Relaxed structures: P42/mnm CoF2(100) on Pnma CaSnO3(001)

3 cells of CoF2(100) on 1 of CaSnO3(001), with [01-1] along [100]; the film is strained by +2.2% and −0.8% in the plane and −1.0% along its normal. The learned potential PET-MAD placed the film on the substrate, for up to three pairs of terminations. DFT then relaxed up to 6 Å on each side of the interface, with the rest of the substrate held and the rest of the film rigid, and the same atoms of each slab alone.

The interface (14 Ca, 24 Co, 48 F, 42 O and 14 Sn atoms), relaxed in r2SCAN+rVV10:
142
Lattice="5.6828 0 0 0 7.8854 0 0 0 50.4" pbc="T T F"
O 1.856 0.077 6.624
O 1.857 3.865 6.625
O 5.346 5.914 6.839
Ca 2.968 5.916 7.105
Ca 2.935 1.973 7.374
O 5.314 1.972 7.635
Sn 0.146 4.022 7.569
Sn 0.145 7.806 7.567
O 3.999 4.301 8.552
O 4.001 7.527 8.552
O 1.009 4.285 9.364
O 1.01 7.541 9.363
O 2.567 1.97 9.646
Sn 2.828 3.944 10.238
Sn 2.829 7.883 10.238
Ca 0.265 1.972 10.333
Ca 5.336 5.914 10.251
O 3.052 5.915 10.812
O 4.504 0.44 11.364
O 4.503 3.503 11.365
O 1.7 0.425 11.932
O 1.7 3.517 11.932
O 0.218 5.914 12.449
Ca 3.147 1.971 12.942
Sn 0 0 13.019
Sn 0 3.943 13.019
Ca 2.535 5.914 13.096
O 5.465 1.971 13.589
O 3.982 4.368 14.106
O 3.982 7.46 14.106
O 1.141 4.368 14.687
O 1.141 7.46 14.687
O 2.624 1.971 15.204
Ca 5.377 5.914 15.697
Sn 2.841 0 15.774
Sn 2.841 3.943 15.774
Ca 0.306 1.971 15.851
O 3.059 5.914 16.344
O 4.542 0.425 16.861
O 4.542 3.517 16.861
O 1.7 0.425 17.442
O 1.7 3.517 17.442
O 0.218 5.914 17.959
Sn 0 0 18.529
Ca 3.147 1.971 18.452
Sn 0 3.943 18.529
Ca 2.535 5.914 18.607
O 5.465 1.971 19.099
O 3.982 4.368 19.616
O 3.982 7.46 19.616
O 1.15 4.38 20.186
O 1.143 7.466 20.199
O 2.612 1.961 20.703
Ca 5.374 5.923 21.156
Ca 0.323 1.906 21.34
Sn 2.838 3.933 21.27
Sn 2.836 7.875 21.312
O 3.096 5.899 21.857
O 4.549 3.432 22.302
O 4.526 0.453 22.393
O 1.673 0.445 22.963
O 1.729 3.515 22.962
O 0.291 5.899 23.366
Sn 5.663 3.95 23.92
Ca 3.2 1.993 23.958
Ca 2.594 5.838 24.149
Sn 5.647 7.832 24.055
O 5.644 1.958 24.731
O 4.028 4.319 24.99
O 4.015 7.389 25.131
F 1.268 7.162 25.513
F 1.051 4.344 25.66
F 2.601 1.865 26.012
Co 0.776 2.415 26.599
Co 4.551 5.039 26.671
Co 2.828 7.845 26.65
F 2.917 5.919 27.446
F 1.085 0.692 27.647
F 4.885 3.259 27.552
F 0.05 5.93 27.97
F 3.941 0.657 28.107
F 1.946 3.278 28.078
Co 1.75 5.107 28.894
Co 3.651 2.494 28.951
Co 5.589 7.747 28.983
F 3.462 4.347 29.807
F 1.575 6.911 29.834
F 5.319 1.697 29.89
F 2.495 1.686 30.349
F 0.608 4.328 30.334
F 4.404 6.945 30.356
Co 0.825 2.489 31.246
Co 4.613 5.118 31.246
Co 2.719 7.746 31.246
F 1.042 0.665 32.159
F 4.83 3.294 32.159
F 2.936 5.922 32.159
F 3.881 0.664 32.63
F 1.987 3.293 32.63
F 0.093 5.921 32.63
Co 3.666 2.488 33.539
Co 1.771 5.116 33.539
Co 5.56 7.745 33.539
F 5.343 1.684 34.451
F 3.449 4.312 34.451
F 1.555 6.941 34.451
F 2.5 1.683 34.919
F 0.606 4.312 34.919
F 4.394 6.94 34.919
Co 0.825 2.489 35.832
Co 4.613 5.118 35.832
Co 2.719 7.746 35.832
F 1.042 0.665 36.745
F 4.83 3.294 36.745
F 2.936 5.922 36.745
F 3.881 0.664 37.216
F 1.987 3.293 37.216
F 0.093 5.921 37.216
Co 3.666 2.488 38.126
Co 1.771 5.116 38.126
Co 5.56 7.745 38.126
F 5.355 1.696 39.031
F 3.461 4.324 39.031
F 1.566 6.953 39.031
F 2.515 1.7 39.54
F 0.621 4.328 39.54
F 4.409 6.957 39.54
Co 0.823 2.488 40.444
Co 4.611 5.116 40.444
Co 2.717 7.745 40.444
F 1.003 0.63 41.327
F 4.791 3.258 41.327
F 2.897 5.887 41.327
F 3.786 0.611 41.921
F 1.891 3.239 41.921
F 5.68 5.868 41.921
Co 3.729 2.489 42.809
Co 1.835 5.118 42.809
Co 5.623 7.746 42.809
F 5.137 1.487 43.75
F 3.243 4.115 43.75
F 1.348 6.744 43.75

The strained slab of P42/mnm CoF2(100) alone (24 Co and 48 F atoms), relaxed in r2SCAN+rVV10:
72
Lattice="5.6828 0 0 0 7.8854 0 0 0 32" pbc="T T F"
F 2.301 1.493 6.939
F 0.402 4.117 6.936
F 4.194 6.748 6.938
Co 0.881 2.479 7.885
Co 4.668 5.106 7.885
Co 2.775 7.736 7.883
F 0.961 0.597 8.777
F 4.752 3.225 8.78
F 2.854 5.855 8.777
F 3.844 0.626 9.369
F 1.949 3.256 9.371
F 0.054 5.883 9.37
Co 3.655 2.479 10.253
Co 1.76 5.109 10.253
Co 5.549 7.737 10.252
F 5.345 1.689 11.147
F 3.451 4.318 11.147
F 1.557 6.949 11.145
F 2.501 1.685 11.663
F 0.607 4.315 11.663
F 4.397 6.944 11.664
Co 0.818 2.483 12.562
Co 4.607 5.112 12.562
Co 2.713 7.74 12.562
F 1.035 0.659 13.475
F 4.824 3.288 13.475
F 2.929 5.916 13.475
F 3.875 0.658 13.946
F 1.981 3.287 13.946
F 0.086 5.915 13.946
Co 3.659 2.482 14.855
Co 1.765 5.11 14.855
Co 5.554 7.739 14.855
F 5.337 1.678 15.767
F 3.442 4.306 15.767
F 1.548 6.934 15.767
F 2.494 1.677 16.235
F 0.599 4.306 16.235
F 4.388 6.934 16.235
Co 0.818 2.483 17.148
Co 4.607 5.112 17.148
Co 2.713 7.74 17.148
F 1.035 0.659 18.061
F 4.824 3.288 18.061
F 2.929 5.916 18.061
F 3.875 0.658 18.532
F 1.981 3.287 18.532
F 0.086 5.915 18.532
Co 3.659 2.482 19.442
Co 1.765 5.11 19.442
Co 5.554 7.739 19.442
F 5.348 1.69 20.348
F 3.454 4.318 20.348
F 1.56 6.947 20.348
F 2.508 1.694 20.856
F 0.614 4.322 20.856
F 4.403 6.951 20.856
Co 0.816 2.482 21.76
Co 4.605 5.11 21.76
Co 2.711 7.739 21.76
F 0.997 0.624 22.643
F 4.785 3.252 22.643
F 2.891 5.881 22.643
F 3.779 0.605 23.238
F 1.885 3.233 23.238
F 5.673 5.862 23.238
Co 3.723 2.483 24.125
Co 1.828 5.112 24.125
Co 5.617 7.74 24.125
F 5.131 1.481 25.066
F 3.236 4.109 25.066
F 1.342 6.738 25.066
